Relaxed point defects in CaMn2P2 (P-3m1)

Each is one defect in a periodic cell, named by the atoms that it adds and removes. Nearby atoms may have rearranged, and its site needn't be the most stable one. Unless it was free, the lattice is the bulk crystal's, which may come from another functional.

One Mn vacancy (Ca12Mn23P24, net moment 3 μB), relaxed in r2SCAN:
59
Lattice="4.0391 7.0252 6.8283 4.0391 7.0375 -6.8403 -4.0391 14.0812 -20.5149" pbc="T T T"
Mn 0.054 18.789 -23.059
Ca 0.029 21.144 -20.507
Ca 2.041 24.646 -20.501
P -1.922 15.267 -18.697
P 0.012 18.764 -18.683
P 2.065 22.291 -18.674
P 4.056 25.833 -18.687
Mn 0.052 16.42 -17.954
Mn 2.014 19.958 -17.946
Mn -2.088 15.296 -16.29
Mn 2.041 15.244 -16.214
Mn 0.038 18.759 -16.226
Mn 2.031 22.277 -16.213
P -1.978 12.941 -15.495
P 0.002 16.415 -15.515
P 2.051 19.94 -15.488
P 4.06 23.478 -15.486
Ca -1.988 10.585 -13.682
Ca 0.018 14.088 -13.675
Ca 2.041 17.613 -13.67
Ca 4.076 21.11 -13.687
P 2.054 15.275 -11.851
P 4.076 18.766 -11.853
P 0.016 11.751 -11.846
Mn 0.064 9.426 -11.097
Mn 2.025 12.935 -11.103
Mn 4.101 16.417 -11.137
Mn 0.051 16.465 -11.106
Mn 2.042 19.982 -11.119
Mn 2.026 8.209 -9.37
Mn 0.058 11.733 -9.378
Mn 4.103 11.734 -9.368
Mn 2.024 15.256 -9.392
Mn 4.087 18.741 -9.406
P 4.09 16.417 -8.688
P 6.119 19.904 -8.704
P 0.023 9.402 -8.639
P 2.062 12.919 -8.646
Ca 4.1 14.122 -6.871
Ca 0.019 7.03 -6.844
Ca 4.062 7.087 -6.784
Ca 2.088 10.546 -6.779
Ca 6.099 17.584 -6.834
P 1.987 8.177 -5.054
P 0.014 4.701 -4.992
P 4.023 11.867 -5.019
P 2.054 15.249 -5.013
P 6.109 15.274 -4.996
Mn 1.999 5.9 -4.276
Mn 2.023 12.942 -4.29
Mn 6.054 12.949 -4.269
Mn 2.155 8.267 -2.647
Mn 4.089 11.636 -2.624
P 0.023 2.359 -1.798
P 2.071 5.903 -1.825
P 6.08 12.894 -1.824
P 4.085 9.412 -1.713
Ca 2.014 3.532 0.059
Mn 4.105 9.403 2.575
